Relaxed structures: amorphous SiO2/HfO2 with an oxide layer of 75% Lu and 25% Ce

Each slab has the added oxide between SiO2 below and HfO2 above. Learned potentials melted, quenched and relaxed it. DFT then relaxed only its middle, for up to 12 steps.

A slab (Ce2Hf24Lu6O109Si24), relaxed in r2SCAN:
165
Lattice="10.5 0 0 0 10.5 0 0 0 30" pbc="T T F"
O 4.485 0.013 5.077
O 4.401 7.62 5.14
O 4.502 2.638 5.624
O 2.312 8.982 5.718
Si 3.951 9.093 5.676
O 3.802 5.15 5.819
Si 5.057 1.201 6.074
O 6.688 1.162 6.239
Si 4.222 6.594 6.421
O 2.048 3.235 6.452
Si 3.596 3.694 6.468
O 0.42 6.954 6.854
Si 1.615 8.083 6.927
O 8.996 0.065 7.126
O 10.227 4.294 7.077
O 4.698 9.013 7.14
O 5.656 6.439 7.163
O 2.917 7.122 7.336
O 8.428 6.353 7.353
Si 7.608 0.792 7.556
O 4.47 0.941 7.592
Si 0.862 3.185 7.552
Si 9.959 5.845 7.593
O 0.477 1.61 7.735
O 0.916 9.347 7.728
Si 10.395 0.1 7.989
O 4.059 3.789 8.015
Si 6.963 6.134 8.055
O 6.933 4.547 8.346
Si 5.059 10.08 8.288
O 8.03 2.126 8.427
O 6.671 10.283 8.454
O 1.39 3.783 8.979
O 0.043 6.053 9.089
Si 7.133 3.199 9.21
O 5.756 2.437 9.429
O 6.907 7.09 9.397
Si 4.361 3.267 9.523
O 4.325 9.607 9.612
O 9.983 10.463 9.568
Si 0.843 4.945 9.949
O 3.467 2.212 10.408
O 4.662 4.557 10.427
O 7.744 3.536 10.691
O 10.153 4.56 10.934
O 2.045 5.435 10.888
Si 6.435 7.289 10.932
Si 9.413 0.533 10.966
O 7.837 0.621 11.194
O 9.969 2.054 11.166
O 4.873 7.209 11.238
Si 9.18 3.421 11.43
Lu 3.54 8.806 11.362
O 7.141 6.031 11.789
Si 3.863 1.774 11.945
O 6.975 8.53 11.919
O 4.297 0.19 12.114
O 1.9 7.672 12.193
O 10.088 10.174 12.182
Lu 5.437 4.643 12.261
Si 1.991 6.105 12.365
O 5.259 2.483 12.494
Lu 6.452 0.24 12.637
O 2.574 2.173 12.831
O 9.002 3.813 12.999
O 3.449 5.759 13.16
O 0.898 5.283 13.261
Ce 7.844 7.168 13.557
Si 9.751 9.933 13.739
O 4.113 8.323 13.896
Si 10.16 4.515 13.962
O 9.728 8.3 13.953
O 5.765 6.128 14.09
O 8.181 10.3 14.142
Si 4.251 6.722 14.236
O 3.132 0.238 14.721
O 0.262 0.325 14.67
Hf 1.927 1.869 14.684
O 9.299 5.683 14.707
O 5.78 10.144 14.82
O 0.088 3.274 14.922
Si 4.23 9.625 15.014
O 3.193 3.241 15.466
O 7.172 4.229 15.505
O 7.444 7.632 15.726
O 3.913 6.41 15.787
O 1.326 8.506 15.869
Lu 10.01 7.312 15.997
Hf 7.402 9.757 16.169
Lu 8.71 2.993 16.326
O 4.143 8.945 16.461
Ce 6.241 5.556 16.579
O 1.143 6.09 16.621
O 9.331 9.356 16.568
O 1.622 1.448 16.663
Hf 0.661 10.231 16.742
O 7.879 1.088 16.918
Si 3.308 3.415 17.045
Hf 2.667 7.596 16.972
O 4.585 4.399 17.479
O 9.565 4.134 17.839
O 1.974 3.855 17.868
O 3.814 2.127 17.982
O 7.03 3.537 18.037
O 9.61 7.003 18.132
O 1.988 9.502 18.209
O 10.289 0.87 18.265
O 7.177 9.341 18.303
Hf 0.685 5.353 18.398
O 2.277 6.805 18.817
Hf 8.424 0.685 18.947
Lu 1.794 1.698 18.892
O 6.898 6.206 19.032
Hf 5.27 3.108 19.135
O 4.574 8.244 19.21
Hf 8.273 7.825 19.313
O 6.285 1.126 19.492
Hf 8.255 4.098 19.555
Hf 2.518 8.592 19.93
O 9.003 2.293 20.144
O 4.141 4.81 20.114
O 9.861 5.221 20.128
O 8.975 9.681 20.145
Hf 5.604 9.836 20.148
O 1.338 3.343 20.329
Hf 5.12 6.565 20.346
O 6.571 3.615 20.621
O 4.064 2.306 20.733
O 0.858 8.049 20.711
O 1.29 0.628 20.798
O 6.572 8.224 20.875
O 3.753 10.061 20.941
O 8.962 7.339 21.194
O 3.571 7.372 21.479
Hf 0.122 2.194 21.641
Hf 2.841 3.953 21.583
Hf 10.133 9.158 21.952
Hf 10.259 5.797 22.057
O 6.06 6.02 22.052
O 6.304 0.135 22.179
Hf 5.494 2.278 22.162
O 1.759 5.505 22.324
Hf 2.663 0.414 22.559
O 9.852 3.839 22.605
Hf 7.525 7.457 22.64
O 9.811 0.671 22.702
O 1.91 2.342 22.731
O 4.544 3.966 22.833
O 7.332 2.546 22.897
O 1.377 9.469 22.863
O 0.291 7.38 23.11
Hf 2.382 7.538 23.114
O 8.588 5.879 23.347
O 8.467 9.136 23.258
O 4.379 1.157 23.383
Hf 8.101 0.795 23.817
O 3.499 9.271 23.815
Hf 5.418 9.722 23.796
Hf 5.186 5.679 23.856
Hf 8.225 3.922 24.032
O 5.984 7.75 23.967
O 3.432 6.411 24.358
O 6.571 4.68 24.83
O 8.823 2.266 24.936
O 6.658 0.103 24.987

A slab (Ce2Hf24Lu6O109Si24), relaxed in r2SCAN:
165
Lattice="10.5 0 0 0 10.5 0 0 0 29" pbc="T T F"
O 0.985 2.749 5.253
O 1.237 5.369 5.38
O 4.037 5.784 5.451
O 2.121 0.061 5.627
O 10.129 0.573 5.628
O 2.299 7.861 5.605
O 9.185 4.072 5.836
O 6.572 4.59 5.939
Si 2.515 6.272 5.928
O 8.583 8.67 5.932
Si 1.067 1.28 5.962
O 7.373 2.01 6.015
Si 0.334 4.105 5.95
O 6.233 7.219 5.999
Si 5.492 5.781 6.265
Si 7.741 3.559 6.467
Si 1.964 9.177 6.502
Si 9.562 9.841 6.54
O 6.373 9.893 6.472
Si 7.108 8.425 6.631
Si 7.122 0.737 7.03
O 0.416 9.106 7.052
O 1.441 1.63 7.531
O 2.531 6.176 7.545
O 8.574 0.166 7.557
O 0.587 4.054 7.551
O 5.068 5.57 7.825
O 2.905 9.26 7.828
O 7.752 3.458 8.122
O 3.155 3.699 8.096
O 7.347 8.009 8.191
O 6.284 1.317 8.287
Si 1.657 3.068 8.267
Si 3.575 5.255 8.38
Si 7.013 2.469 9.2
O 9.694 7.335 9.441
Si 2.405 9.289 9.409
Si 8.108 7.761 9.547
O 0.79 9.589 9.705
O 1.608 2.741 9.848
O 3.541 5.555 9.948
O 2.483 7.789 9.96
O 8.16 1.758 10.095
O 5.956 3.193 10.169
O 3.345 10.236 10.317
O 7.155 6.789 10.386
Si 10.186 8.621 10.374
O 8.527 9.165 10.377
Si 3.208 6.777 10.97
Si 2.272 2.823 11.337
O 3.705 3.544 11.44
O 4.666 7.399 11.451
Si 5.308 3.638 11.606
Si 6.126 6.679 11.634
Si 8.523 1.788 11.662
O 5.851 5.133 11.917
O 10.246 8.296 11.949
Si 3.254 10.449 11.968
O 2.498 1.402 12.089
O 10.103 1.454 12.116
O 8.749 3.397 12.067
O 1.132 3.672 12.131
O 2.32 6.471 12.255
O 7.654 0.754 12.524
O 2.32 9.279 12.572
Si 10.253 3.035 12.665
Lu 8.27 9.18 12.693
O 6.776 7.554 12.826
O 4.68 10.389 12.756
O 5.773 2.748 12.856
Ce 1.262 7.729 13.685
Lu 5.125 8.443 14.116
O 10.227 3.142 14.239
Ce 5.888 1.304 14.389
O 9.45 9.093 14.518
O 6.966 9.668 14.493
O 4.555 5.028 14.749
O 1.093 5.978 14.986
O 3.079 8.172 14.97
Lu 0.264 1.33 15.377
O 1.779 10.42 15.408
Si 8.287 9.713 15.501
O 4.51 10.238 15.458
O 8.638 0.791 15.726
Lu 6.42 4.935 15.7
Lu 2.898 4.875 15.825
O 5.666 7.372 15.847
Si 3.072 9.597 15.817
O 5.577 2.637 16.016
O 8.255 3.392 16.026
Lu 10.008 4.655 16.017
O 1.348 3.09 16.199
O 8.397 6.123 16.25
O 7.916 9.004 16.872
O 3.08 9.015 17.381
O 0.017 1.079 17.582
Hf 8.468 2.137 17.564
O 5.527 5.253 17.55
O 3.157 6.348 17.585
O 3.42 3.649 17.658
O 0.156 6.161 17.712
Hf 5.079 7.369 17.684
O 10.487 8.725 17.698
O 6.756 0.936 17.766
Hf 8.776 7.4 17.765
O 3.403 1.188 17.87
Hf 1.712 2.408 18.102
Hf 5.211 2.437 18.123
O 9.99 3.544 18.118
Hf 1.608 7.652 18.165
O 7.17 3.386 18.511
O 6.909 7.117 18.46
O 5.166 9.109 18.914
Hf 10.354 10.206 19.217
Hf 3.461 4.968 19.269
Hf 6.676 5.177 19.281
Hf 6.955 10.131 19.279
Hf 3.443 10.256 19.258
Hf 0.021 4.98 19.361
O 8.641 9.002 19.431
O 1.719 3.82 19.531
O 8.678 1.058 19.627
O 8.702 5.934 19.619
O 1.718 9.062 19.565
O 1.569 1.063 19.73
O 5.017 3.77 19.69
O 5.134 1.029 19.776
O 1.644 6.358 19.773
O 4.922 6.385 19.778
O 3.353 5.15 21.406
O 6.862 5.155 21.402
O 10.359 5.154 21.408
O 3.355 10.398 21.404
O 6.864 10.402 21.402
O 10.365 10.401 21.397
O 3.357 2.422 21.604
O 6.86 2.426 21.594
O 10.358 2.429 21.595
O 3.368 7.675 21.601
O 6.867 7.678 21.592
O 10.37 7.676 21.6
Hf 1.606 1.308 21.887
Hf 5.11 1.311 21.889
Hf 8.612 1.31 21.883
Hf 1.616 6.559 21.894
Hf 5.116 6.562 21.887
Hf 8.616 6.561 21.888
Hf 3.358 3.894 22.989
Hf 6.861 3.896 22.983
Hf 10.359 3.894 22.989
Hf 3.368 9.144 22.989
Hf 6.869 9.144 22.984
Hf 10.369 9.147 22.985
O 1.605 2.742 23.416
O 5.112 2.746 23.414
O 8.608 2.745 23.412
O 1.61 5.183 23.366
O 5.109 5.185 23.355
O 8.607 5.187 23.361
O 1.621 7.991 23.421
O 5.123 7.994 23.416
O 8.616 7.994 23.413
O 1.611 10.433 23.358
O 5.113 10.435 23.357
O 8.621 10.435 23.352

A slab (Ce2Hf24Lu6O109Si24), relaxed in r2SCAN:
165
Lattice="10.5 0 0 0 10.5 0 0 0 29" pbc="T T F"
O 5.09 1.649 5.216
O 2.459 2.173 5.231
O 3.092 10.142 5.199
O 7.808 2.2 5.481
O 2.63 7.328 5.505
Si 3.602 1.123 5.701
O 6.095 4.151 5.742
O 10.441 2.784 5.796
Si 6.279 2.517 5.933
O 2.141 4.635 5.889
O 9.418 0.23 5.959
O 0.182 6.115 5.951
Si 3.26 8.761 6.049
Si 1.507 3.139 6.128
Si 9.194 1.832 6.257
Si 1.749 6.162 6.282
O 4.846 8.746 6.272
O 8.343 5.433 6.388
O 9.32 8.074 6.516
Si 6.777 5.261 6.733
O 6.265 6.781 6.688
O 7.219 9.412 6.811
Si 9.443 6.507 6.887
Si 8.832 9.543 6.912
Si 6.088 8.315 7.178
O 3.617 1.126 7.332
O 6.202 2.205 7.532
O 2.619 8.9 7.526
O 1.699 2.822 7.723
O 8.988 1.961 7.882
O 1.749 6.509 7.889
O 6.53 4.688 8.233
Si 3.077 2.262 8.359
O 9.324 9.931 8.411
O 4.138 3.494 8.459
O 9.465 6.393 8.519
Si 5.746 3.326 8.61
Si 2.61 7.685 8.601
O 5.972 8.357 8.811
O 3.969 6.852 8.915
Si 9.406 0.91 9.066
O 0.326 1.086 9.798
O 2.901 1.576 9.786
O 1.827 8.324 9.833
Si 4.979 7.708 9.911
Si 9.454 5.982 10.085
O 8.273 1.042 10.224
O 5.87 2.894 10.164
O 7.909 6.347 10.405
O 9.776 4.495 10.56
O 4.144 8.862 10.736
Si 1.64 1.282 10.757
O 10.361 7.005 11.011
O 5.546 6.788 11.099
Si 2.562 8.915 11.14
O 2.018 10.375 11.51
Si 6.924 6.123 11.625
Si 5.936 3.148 11.739
Si 8.131 0.981 11.805
O 1.442 2.455 11.79
O 6.659 4.561 11.974
O 6.82 1.894 12.295
O 2.136 7.872 12.317
Lu 10.368 3.602 12.37
Si 0.71 7.027 12.376
O 7.892 10.055 12.505
O 9.237 1.726 12.727
O 4.67 3.151 12.793
O 1.127 5.517 12.825
O 7.579 6.75 12.964
O 10.397 7.816 13.561
O 8.405 4.155 14.024
Ce 8.091 8.529 14.013
Si 4.814 2.752 14.387
O 5.128 1.179 14.533
Lu 7.828 1.766 14.472
O 0.554 3.411 14.547
O 5.686 5.678 14.544
Lu 2.119 4.787 14.591
Si 7.029 4.848 14.735
O 5.988 8.522 14.718
O 6.295 3.317 14.959
O 3.586 3.269 15.288
Lu 0.832 7.858 15.544
O 7.488 10.434 15.493
O 0.374 5.866 15.614
Hf 9.703 4.261 15.693
Hf 5.319 10.145 15.8
O 7.948 5.525 15.943
O 2.881 6.333 15.909
Lu 4.934 7.1 15.913
O 9.423 8.76 15.895
O 3.63 9.045 16.011
O 8.856 2.39 16.21
O 4.496 0.754 17.44
Hf 8.198 9.591 17.359
O 6.155 9.159 17.468
O 1.501 4.224 17.631
O 6.215 6.719 17.555
Ce 3.068 2.552 17.749
O 1.74 0.791 17.774
O 9.403 4.372 17.772
O 1.187 7.764 17.756
O 7.305 0.874 17.944
O 6.82 4.064 17.904
Hf 2.569 6.042 17.934
Hf 8.188 2.614 18.13
Hf 7.956 5.901 18.09
Lu 2.976 9.45 18.073
O 4.029 4.653 18.267
O 8.611 7.801 18.257
O 3.908 7.432 18.398
O 9.725 9.959 18.707
Hf 5.737 7.955 19.216
Hf 5.711 0.641 19.281
Hf 0.31 4.292 19.35
Hf 10.437 7.915 19.338
Hf 0.547 0.807 19.394
O 4.482 2.37 19.407
O 9.739 2.408 19.357
Hf 5.564 4.106 19.437
O 9.623 6.011 19.565
O 4.45 9.61 19.581
O 1.716 2.591 19.787
O 1.67 5.922 19.774
O 6.71 5.98 19.841
O 1.501 9.471 19.838
O 6.943 2.515 19.884
O 6.997 9.505 19.865
O 0.478 0.767 21.469
O 5.727 0.762 21.481
O 0.473 4.263 21.47
O 5.723 4.257 21.483
O 0.475 7.765 21.471
O 5.724 7.753 21.482
O 3.007 0.762 21.665
O 8.255 0.76 21.674
O 3.003 4.266 21.667
O 8.25 4.257 21.683
O 3.004 7.765 21.667
O 8.253 7.76 21.678
Hf 1.889 2.513 21.948
Hf 7.138 2.507 21.969
Hf 1.888 6.014 21.951
Hf 7.138 6.008 21.969
Hf 1.889 9.514 21.951
Hf 7.141 9.509 21.965
Hf 4.473 0.76 23.062
Hf 9.73 0.761 23.06
Hf 4.471 4.262 23.063
Hf 9.73 4.258 23.061
Hf 4.472 7.761 23.063
Hf 9.728 7.761 23.061
O 0.525 2.514 23.427
O 5.768 2.508 23.442
O 0.524 6.012 23.427
O 5.769 6.006 23.442
O 0.524 9.516 23.426
O 5.768 9.51 23.432
O 3.326 2.513 23.478
O 8.583 2.507 23.494
O 3.326 6.015 23.482
O 8.584 6.012 23.491
O 3.325 9.512 23.485
O 8.582 9.512 23.491

A slab (Ce2Hf24Lu6O109Si24), relaxed in r2SCAN:
165
Lattice="10.5 0 0 0 10.5 0 0 0 29" pbc="T T F"
O 4.387 8.602 5.099
O 2.157 7.042 5.239
O 7.006 9.18 5.264
O 1.742 9.541 5.317
O 4.971 0.527 5.509
O 9.665 8.575 5.526
Si 2.89 8.423 5.674
Si 5.517 9.542 5.815
O 10.315 5.756 5.918
O 10.125 0.453 6.046
O 5.868 2.868 5.953
O 2.182 4.626 5.978
O 7.888 6.806 6.022
O 8.047 4.34 6.123
Si 8.16 8.385 6.097
Si 0.329 9.527 6.136
Si 1.388 6 6.216
O 3.144 2.26 6.261
Si 4.702 1.822 6.42
O 0.4 2.81 6.437
Si 8.85 5.644 6.587
Si 1.938 3.24 6.741
Si 7.188 3.207 6.845
Si 9.874 1.693 7.018
O 8.286 2.009 7
O 3.113 8.473 7.291
O 5.635 9.435 7.429
O 1.496 6.551 7.747
O 8.072 8.752 7.692
O 0.643 9.047 7.674
O 4.987 1.571 8.012
O 8.966 5.626 8.21
Si 1.843 8.073 8.215
O 1.97 3.516 8.326
O 6.578 3.609 8.315
O 10.328 1.296 8.503
Si 6.776 9.222 8.556
Si 5.452 2.721 9.071
O 7.235 0.095 9.267
O 4.173 3.527 9.56
Si 2.62 3.141 9.733
O 2.199 8.263 9.748
O 6.193 8.259 9.697
Si 9.037 5.343 9.834
O 2.164 1.58 9.944
Si 0.561 1.173 9.951
O 0.074 5.574 10.319
O 5.993 2.098 10.442
O 8.551 3.9 10.5
O 0.182 10.219 10.507
O 8.165 6.471 10.599
Si 6.833 0.766 10.672
O 10.484 2.326 10.948
O 2.166 4.112 10.917
Si 5.751 8.601 11.22
Si 2.657 8.086 11.289
O 8.195 1.249 11.376
Si 1.228 5.302 11.404
O 4.267 8.07 11.444
Si 9.021 2.679 11.501
O 5.935 10.202 11.498
O 2.085 6.628 11.719
Si 7.843 6.707 12.186
O 6.763 7.924 12.258
O 2.106 9.209 12.266
Ce 10.052 9.56 12.438
O 0.626 4.866 12.866
O 7.257 5.437 12.912
O 9.172 7.334 12.913
O 8.965 2.892 13.119
O 0.618 0.778 13.262
O 2.78 3.438 13.999
O 8.682 10.479 14.02
Si 1.516 4.374 14.158
O 0.473 8.78 14.245
Lu 2.108 10.062 14.264
Lu 7.704 4.134 14.432
Hf 9.856 1.475 14.704
Lu 10.271 6.897 14.747
O 1.704 5.806 14.987
O 0.581 3.443 15.149
O 3.745 0.584 15.231
O 9.056 5.326 15.503
O 1.086 0.847 15.813
O 6.144 3.556 15.809
Lu 2.65 2.388 15.867
O 8.68 2.774 15.864
Lu 7.986 9.479 15.856
O 6.102 8.452 16.237
O 6.406 0.536 16.426
Lu 3.252 6.361 16.42
O 9.492 7.977 16.433
O 9.24 0.532 16.542
O 3.612 4.23 16.476
O 3.041 8.503 16.514
Hf 4.643 9.962 16.608
Si 5.196 4.362 16.804
Hf 9.96 4.157 16.9
O 5.442 5.985 16.862
Ce 7.263 2.081 17.569
O 0.855 2.756 17.668
Hf 0.247 0.838 17.771
O 0.323 5.689 17.875
O 3.841 0.521 18.133
Hf 6.459 7.607 18.1
O 0.908 9.455 18.131
O 8.353 3.96 18.188
O 7.931 9.134 18.172
O 5.339 3.681 18.262
Hf 9.858 7.934 18.442
O 4.8 8.739 18.485
O 3.137 6.325 18.598
Hf 2.563 8.39 18.717
O 8.306 6.685 18.766
O 9.161 1.222 18.983
O 6.42 1.043 19.366
O 6.004 6.321 19.601
O 1.026 7.331 19.623
Hf 4.71 4.877 19.83
Hf 1.207 5.343 19.759
Hf 4.808 10.361 19.848
Hf 8.012 5.06 19.87
Hf 8.096 10.299 19.917
O 9.592 9.03 20.24
O 2.826 4.21 20.293
O 9.937 4.484 20.305
O 3.06 9.316 20.35
O 6.425 3.932 20.444
O 6.392 9.184 20.4
O 1.146 0.012 22
O 4.645 0.007 22.001
O 8.14 0.011 22.003
O 1.138 5.261 22.004
O 4.638 5.262 22.006
O 8.14 5.258 22.005
O 1.139 2.736 22.198
O 4.641 2.734 22.192
O 8.137 2.733 22.196
O 1.135 7.985 22.199
O 4.639 7.982 22.202
O 8.143 7.98 22.193
Hf 2.89 3.851 22.484
Hf 6.388 3.853 22.486
Hf 9.887 3.851 22.487
Hf 2.888 9.098 22.484
Hf 6.392 9.099 22.485
Hf 9.889 9.101 22.484
Hf 1.141 1.263 23.585
Hf 4.642 1.263 23.583
Hf 8.138 1.265 23.587
Hf 1.134 6.513 23.59
Hf 4.636 6.513 23.591
Hf 8.139 6.515 23.588
O 2.893 2.409 24.008
O 6.387 2.414 24.014
O 9.887 2.414 24.014
O 2.887 5.217 23.96
O 6.386 5.221 23.961
O 9.887 5.221 23.96
O 2.883 7.66 24.014
O 6.392 7.662 24.012
O 9.885 7.665 24.019
O 2.894 10.467 23.956
O 6.393 10.47 23.958
O 9.893 10.474 23.952

A slab (Ce2Hf24Lu6O109Si24), relaxed in r2SCAN:
165
Lattice="10.5 0 0 0 10.5 0 0 0 29" pbc="T T F"
O 1.002 2.716 5.19
O 2.278 7.878 5.212
O 2.104 0.169 5.253
O 9.487 4.816 5.307
O 1.642 5.239 5.319
O 3.65 2.209 5.455
O 10.461 9.365 5.514
Si 0.465 4.179 5.732
Si 2.14 1.703 5.805
Si 1.547 9.244 5.794
O 4.192 6.049 5.897
Si 2.596 6.413 5.917
O 9.032 7.354 5.898
O 7.857 9.764 5.861
O 6.905 5.936 5.955
O 5.622 3.816 6.054
O 6.033 1.217 6.227
Si 8.516 5.862 6.168
Si 9.152 8.893 6.326
Si 4.952 2.414 6.403
Si 5.515 5.344 6.57
Si 6.982 0.121 6.929
O 0.287 3.91 7.322
O 2.01 1.713 7.441
O 1.738 9.137 7.397
O 2.138 6.531 7.472
O 8.753 5.523 7.732
O 6.092 9.52 7.759
O 8.085 0.843 7.912
O 4.447 2.524 7.953
O 9.304 9.105 7.961
O 5.449 5.414 8.206
O 3.814 0.083 8.321
Si 2.284 7.912 8.294
Si 9.769 4.477 8.422
Si 3.244 1.565 8.483
O 3.886 8.082 8.543
Si 4.805 9.402 8.73
Si 8.913 10.361 8.937
O 8.918 3.362 9.21
O 0.177 5.278 9.501
O 1.369 7.922 9.593
O 10.32 0.29 9.702
Si 5.486 5.311 9.855
O 2.897 1.815 10.016
O 7.858 10.206 10.157
O 5.095 9.338 10.315
O 6.861 4.584 10.364
O 4.173 4.556 10.51
O 5.435 6.778 10.532
Si 8.18 3.662 10.637
Si 0.276 5.176 11.106
O 7.729 2.24 11.22
Si 1.513 7.865 11.181
Si 0.126 0.196 11.301
Si 4.755 8.061 11.273
Si 7.777 0.617 11.539
O 1.654 4.408 11.497
O 9.352 4.454 11.541
O 3.102 7.75 11.503
Si 2.83 1.451 11.586
O 0.551 6.675 11.724
Si 3.253 4.338 11.846
O 0.884 9.275 11.77
O 1.21 1.269 11.876
O 9.291 0.393 12.14
O 3.476 0.147 12.226
O 3.377 2.772 12.372
O 6.651 0.185 12.516
O 5.335 8.236 12.748
O 3.68 5.163 13.158
Lu 1.892 10.099 13.828
Lu 5.081 10.36 13.886
Lu 4.628 6.787 14.184
O 8.549 8.89 14.334
O 3.441 8.703 14.546
O 10.491 0.308 14.645
O 6.097 1.629 14.647
O 3.195 0.974 14.748
O 0.739 8.418 14.952
Ce 3.116 3.023 15.146
O 6.544 6.584 15.117
Si 9.918 9.368 15.058
O 8.427 3.179 15.454
Ce 7.747 1.301 15.596
Hf 7.459 8.179 15.867
O 6.048 9.747 15.934
O 1.275 3.109 16.121
O 4.781 3.364 16.212
Lu 7.775 5.016 16.156
O 3.907 6.412 16.179
Lu 2.471 7.914 16.21
O 8.83 6.846 16.533
O 9.258 9.51 16.597
O 6.548 1.366 17.829
Hf 0.196 3.09 17.836
O 9.159 4.537 17.848
O 6.514 8.105 17.824
O 3.844 8.502 17.771
O 1.256 1.167 17.936
O 3.982 1.258 17.893
O 9.243 1.487 17.856
O 6.493 4.919 17.864
O 1.26 4.964 17.921
O 1.041 8.412 17.886
Hf 4.912 6.53 18.094
Lu 10.293 6.471 18.122
Hf 5.15 10.12 18.057
Hf 5.022 3.027 18.22
O 3.992 4.771 18.227
Hf 10.365 10.243 18.199
Hf 7.805 1.393 19.448
O 8.77 9.905 19.397
Hf 2.533 1.279 19.499
Hf 7.777 4.719 19.5
Hf 2.441 4.841 19.522
O 8.729 6.624 19.532
Hf 2.388 8.389 19.526
O 3.521 6.714 19.566
Hf 7.521 8.216 19.572
O 3.584 2.978 19.743
O 3.59 10.042 19.693
O 1.062 3.088 19.758
O 6.237 10.025 19.806
O 8.805 3.046 19.874
O 6.308 3.08 19.86
O 6.164 6.604 19.934
O 1.037 6.613 19.98
O 0.986 10.06 19.958
O 2.123 1.325 21.593
O 7.37 1.32 21.581
O 2.126 4.822 21.6
O 7.373 4.827 21.584
O 2.123 8.317 21.593
O 7.371 8.319 21.588
O 4.843 1.313 21.781
O 10.098 1.323 21.783
O 4.848 4.816 21.79
O 10.099 4.819 21.787
O 4.846 8.313 21.787
O 10.098 8.321 21.781
Hf 0.716 3.071 22.081
Hf 5.959 3.065 22.065
Hf 0.717 6.57 22.078
Hf 5.965 6.566 22.075
Hf 0.714 10.07 22.073
Hf 5.96 10.066 22.07
Hf 3.379 1.312 23.178
Hf 8.626 1.32 23.167
Hf 3.382 4.813 23.183
Hf 8.626 4.819 23.17
Hf 3.378 8.312 23.178
Hf 8.629 8.32 23.17
O 7.334 3.072 23.532
O 7.336 6.571 23.549
O 2.087 10.069 23.544
O 7.335 10.076 23.539
O 2.087 3.065 23.556
O 4.53 3.06 23.6
O 9.774 3.069 23.602
O 2.087 6.572 23.555
O 4.53 6.562 23.605
O 9.776 6.572 23.596
O 4.53 10.062 23.603
O 9.776 10.07 23.596
